Relaxed surfaces of Sc2TiO5 (Pnma)

Miller indices refer to the conventional cell with roughly a = 7.1 Å, b = 3.4 Å, c = 14.6 Å. A slab's termination, or an adsorbate's site, needn't be the most stable one. Unless it was free, the lattice is the bulk crystal's, which may come from another functional.

A (101) slab (40 O, 16 Sc and 8 Ti atoms), relaxed in r2SCAN with the first 24 atoms held:
64
Lattice="3.5147 0 0 0 16.0508 0 0 0 27.4436" pbc="T T F"
O 2.636 5.487 11.453
O 2.636 13.349 11.533
Sc 0.879 11.941 11.629
O 0.879 8.021 11.966
O 2.636 10.807 12.222
Ti 2.636 15.049 12.463
O 2.636 3.378 12.986
O 0.879 15.028 12.999
Sc 0.879 1.859 13.229
Ti 2.636 5.169 13.365
O 2.636 0.791 13.6
O 0.879 5.604 13.679
O 2.636 7.375 13.764
O 0.879 12.188 13.844
Ti 0.879 7.809 14.079
Sc 2.636 11.12 14.215
O 2.636 14.002 14.445
O 0.879 9.601 14.457
Ti 0.879 13.981 14.981
O 0.879 2.172 15.222
O 2.636 4.957 15.477
Sc 2.636 1.038 15.815
O 0.879 15.681 15.911
O 0.879 7.492 15.991
O 2.636 4.353 7.203
Ti 0.879 4.756 7.748
O 0.879 6.539 7.665
O 0.879 9.077 7.787
Sc 2.636 7.998 7.882
O 2.636 11.155 8.069
Ti 0.879 10.897 8.66
O 0.879 15.055 8.919
O 2.636 1.918 9.213
O 0.879 4.529 9.575
O 0.879 12.571 9.628
Sc 2.636 14.087 9.566
Sc 0.879 0.872 9.664
O 2.636 7.539 9.801
O 0.879 10.088 10.34
Sc 0.879 6.415 10.594
Sc 2.636 3.337 10.661
O 2.636 15.852 10.826
O 0.879 2.314 11.227
Sc 2.636 9.043 11.269
Sc 0.879 3.935 16.174
O 2.636 10.665 16.217
O 0.879 13.177 16.618
Sc 0.879 9.642 16.782
Sc 2.636 6.564 16.85
O 2.636 2.891 17.104
O 0.879 5.44 17.643
O 2.636 0.408 17.815
Sc 2.636 12.107 17.779
O 2.636 8.45 17.869
Sc 0.879 14.943 17.878
O 0.879 11.061 18.231
O 2.636 13.975 18.525
Ti 2.636 2.082 18.784
O 0.879 1.824 19.375
Sc 0.879 4.981 19.561
O 2.636 3.901 19.657
Ti 2.636 8.223 19.696
O 2.636 6.44 19.779
O 0.879 8.626 20.241

A (100) slab (40 O, 16 Sc and 8 Ti atoms), relaxed in r2SCAN:
64
Lattice="3.5147 0 0 0 14.4334 0 0 0 30.6381" pbc="T T F"
O 2.636 2.233 7.472
Sc 0.879 3.285 7.777
O 2.636 4.783 8.064
O 0.879 14.376 9.003
Sc 2.636 1.027 9.146
Ti 2.636 6.023 9.346
O 0.879 6.666 9.277
O 0.879 2.585 9.577
O 2.636 8.091 10.297
O 2.636 11.993 10.466
Sc 0.879 13.121 10.578
O 2.636 5.077 10.917
Ti 0.879 8.134 10.936
O 2.636 0.096 11.13
Sc 0.879 3.661 11.278
O 0.879 9.704 11.834
O 2.636 2.695 11.897
Sc 2.636 11.062 12.212
O 0.879 7.109 12.437
Ti 2.636 1.042 12.708
O 0.879 12.259 12.661
O 0.879 4.586 13.119
O 0.879 0.89 13.224
Sc 2.636 5.763 13.178
O 2.636 9.875 13.95
O 2.636 13.756 13.999
Sc 0.879 8.615 14.057
Ti 0.879 13.353 14.357
O 2.636 7.261 14.559
O 2.636 2.155 14.67
Sc 0.879 3.265 14.745
O 2.636 4.729 15.12
O 0.879 11.945 15.518
Sc 2.636 10.482 15.893
O 0.879 9.371 15.968
O 0.879 0.045 16.079
Ti 2.636 6.136 16.282
Sc 2.636 1.398 16.581
O 0.879 6.54 16.639
O 0.879 2.658 16.688
O 2.636 8.106 17.414
O 2.636 11.803 17.52
Sc 0.879 12.979 17.46
Ti 0.879 8.258 17.93
O 2.636 5.042 17.977
O 2.636 14.326 18.202
Sc 0.879 3.845 18.426
O 0.879 9.912 18.742
O 2.636 2.487 18.804
Sc 2.636 10.878 19.36
O 0.879 7.313 19.508
Ti 2.636 0.917 19.702
O 0.879 12.294 19.721
Sc 2.636 5.905 20.06
O 0.879 4.776 20.172
O 0.879 0.874 20.341
O 2.636 9.802 21.061
Ti 0.879 13.239 21.292
O 2.636 13.883 21.361
Sc 0.879 8.244 21.492
O 2.636 7.16 21.635
O 0.879 12 22.574
Sc 2.636 10.502 22.861
O 0.879 9.45 23.166

A (102) slab (60 O, 24 Sc and 12 Ti atoms), relaxed in r2SCAN with the first 48 atoms held:
96
Lattice="3.5147 0 0 0 20.1382 0 0 0 30.7363" pbc="T T F"
Sc 0.879 14.59 11.671
O 0.879 17.951 12.004
O 2.636 19.861 12.007
O 0.879 6.836 12.176
Sc 0.879 8.974 12.237
Sc 2.636 11.685 12.342
O 2.636 4.268 12.483
O 2.636 13.698 12.59
O 0.879 1.543 13.114
O 0.879 10.973 13.221
Sc 0.879 3.556 13.361
Sc 2.636 6.268 13.467
O 2.636 8.406 13.528
O 0.879 15.519 13.697
O 2.636 17.429 13.7
Sc 2.636 0.652 14.033
Ti 0.879 17.577 14.215
O 0.879 5.325 14.333
Sc 2.636 14.621 14.384
O 0.879 19.484 14.565
O 2.636 2.813 14.708
O 2.636 10.924 15.131
O 0.879 13.254 15.091
Ti 0.879 11.434 15.293
Ti 2.636 8.704 15.443
O 2.636 6.884 15.645
O 0.879 9.215 15.606
O 0.879 17.326 16.028
O 2.636 0.655 16.171
Sc 0.879 5.517 16.352
O 2.636 14.813 16.404
Ti 2.636 2.561 16.522
Sc 0.879 19.487 16.704
O 0.879 2.709 17.037
O 2.636 4.62 17.039
O 0.879 11.733 17.208
Sc 0.879 13.87 17.27
Sc 2.636 16.582 17.375
O 2.636 9.165 17.515
O 2.636 18.595 17.623
O 0.879 6.44 18.146
O 0.879 15.87 18.254
Sc 0.879 8.453 18.394
Sc 2.636 11.165 18.499
O 2.636 13.302 18.561
O 0.879 0.277 18.73
O 2.636 2.188 18.732
Sc 2.636 5.548 19.065
O 2.636 19.559 7.473
O 0.879 16.675 8.113
Sc 0.879 18.675 8.176
O 2.636 3.115 8.4
Sc 2.636 1.128 8.628
O 2.636 12.663 8.587
O 0.879 10.597 8.919
Sc 2.636 15.972 9.051
Ti 0.879 12.636 9.225
O 0.879 0.36 9.295
Sc 2.636 9.661 9.39
O 0.879 14.545 9.579
O 2.636 18.043 9.673
O 2.636 6.107 9.785
O 0.879 8.25 9.978
Ti 2.636 3.719 10.064
O 0.879 4.369 10.34
Ti 0.879 6.431 10.358
O 2.636 1.958 10.655
O 0.879 12.406 11.048
O 2.636 15.909 11.158
Sc 0.879 0.614 11.35
O 2.636 9.876 11.35
Ti 2.636 17.813 11.486
Ti 0.879 2.326 19.251
O 0.879 10.262 19.386
Sc 2.636 19.524 19.386
O 0.879 4.229 19.578
O 2.636 7.732 19.688
O 0.879 18.18 20.082
Ti 2.636 13.707 20.378
O 2.636 15.769 20.396
Ti 0.879 16.419 20.673
O 2.636 11.889 20.758
O 0.879 14.032 20.951
O 0.879 2.095 21.063
O 2.636 5.593 21.157
Sc 0.879 10.477 21.346
O 2.636 19.778 21.441
Ti 2.636 7.503 21.511
Sc 0.879 4.166 21.685
O 2.636 9.541 21.817
O 0.879 7.475 22.149
Sc 0.879 19.01 22.108
O 0.879 17.023 22.336
Sc 2.636 1.463 22.56
O 2.636 3.463 22.624
O 0.879 0.579 23.264

A (203) slab (80 O, 32 Sc and 16 Ti atoms), relaxed in r2SCAN with the first 50 atoms held:
128
Lattice="3.5147 0 0 0 35.7358 0 0 0 28.0182" pbc="T T F"
Sc 2.636 2.334 11.591
O 0.879 31.062 11.704
O 2.636 9.814 11.77
O 0.879 14.106 11.789
O 2.636 4.442 11.953
O 0.879 7.027 12.011
O 2.636 15.997 12.06
O 0.879 1.278 12.316
O 2.636 34.474 12.334
O 0.879 28.719 12.848
O 2.636 26.179 12.866
O 0.879 11.46 13.122
O 2.636 20.43 13.171
O 0.879 23.016 13.229
O 2.636 13.351 13.394
O 0.879 17.643 13.412
O 2.636 32.132 13.478
Sc 0.879 25.123 13.591
Sc 2.636 10.475 13.676
O 2.636 2.637 13.835
Sc 0.879 30.763 13.822
Ti 2.636 4.467 13.891
O 2.636 6.709 13.894
Ti 0.879 13.426 13.924
Sc 0.879 19.602 13.941
O 0.879 4.95 14.124
Ti 0.879 7.192 14.127
Sc 2.636 27.793 14.077
Ti 2.636 33.969 14.094
O 0.879 9.022 14.183
Sc 2.636 16.632 14.197
Sc 0.879 1.184 14.342
Sc 2.636 22.271 14.427
O 0.879 15.263 14.54
O 2.636 29.751 14.606
O 0.879 34.044 14.625
O 2.636 24.379 14.789
O 0.879 26.965 14.847
O 2.636 0.199 14.896
O 2.636 18.676 15.17
O 0.879 21.216 15.152
O 2.636 10.381 15.703
O 0.879 12.921 15.684
O 2.636 4.632 16.007
O 0.879 31.398 15.958
O 0.879 7.217 16.065
O 0.879 1.845 16.248
O 2.636 33.289 16.23
O 2.636 16.333 16.314
Sc 0.879 9.325 16.427
O 2.636 16.356 7.531
O 2.636 9.435 7.627
O 0.879 7.342 7.697
O 0.879 13.417 7.745
O 2.636 2.614 7.978
Sc 2.636 6.307 7.988
O 0.879 4.831 8.079
Sc 0.879 15.383 8.103
Ti 0.879 9.291 8.253
Ti 0.879 3.085 8.457
Sc 2.636 12.595 8.581
O 0.879 11.116 8.905
Sc 2.636 17.88 8.918
O 2.636 19.879 8.971
O 2.636 14.539 9.499
O 0.879 17.027 9.469
O 2.636 6.191 9.963
O 0.879 8.784 10.039
O 0.879 3.213 10.296
O 2.636 0.635 10.388
O 0.879 27.21 10.515
O 2.636 29.303 10.457
O 0.879 33.408 10.588
O 2.636 12.213 10.662
Ti 2.636 20.24 10.703
O 2.636 22.645 10.75
Sc 0.879 5.249 10.902
Sc 2.636 26.274 10.883
Sc 0.879 10.876 10.979
O 2.636 18.412 11.041
Sc 0.879 35.399 10.993
Sc 2.636 7.936 11.148
O 0.879 20.844 11.073
Ti 0.879 29.237 11.096
Ti 2.636 14.06 11.269
O 0.879 24.739 11.29
Ti 0.879 22.895 11.361
Sc 2.636 32.565 11.391
Sc 0.879 16.98 11.539
Sc 2.636 30.415 16.479
Sc 0.879 14.829 16.628
O 2.636 22.656 16.728
Ti 2.636 24.499 16.657
Ti 0.879 33.335 16.749
Sc 0.879 3.723 16.87
Ti 2.636 18.157 16.922
O 2.636 26.551 16.946
Sc 2.636 0.783 17.039
Sc 2.636 11.996 17.025
O 0.879 28.983 16.978
Sc 2.636 6.41 17.116
Sc 0.879 21.121 17.135
O 0.879 24.75 17.268
Ti 0.879 27.155 17.315
O 2.636 13.987 17.431
O 0.879 35.182 17.356
O 2.636 20.185 17.503
O 0.879 11.024 17.631
O 0.879 18.092 17.561
O 2.636 8.447 17.722
O 2.636 2.875 17.979
O 0.879 5.468 18.056
O 2.636 30.368 18.55
O 0.879 32.855 18.519
O 0.879 27.516 19.047
O 2.636 0.543 19.114
Sc 0.879 29.515 19.101
Sc 0.879 34.8 19.437
Ti 2.636 8.575 19.561
Ti 2.636 2.368 19.765
O 2.636 6.828 19.939
Sc 2.636 32.012 19.915
Sc 0.879 5.352 20.03
O 0.879 9.045 20.041
O 2.636 4.317 20.321
O 2.636 33.978 20.273
O 0.879 2.224 20.391
O 0.879 31.039 20.487
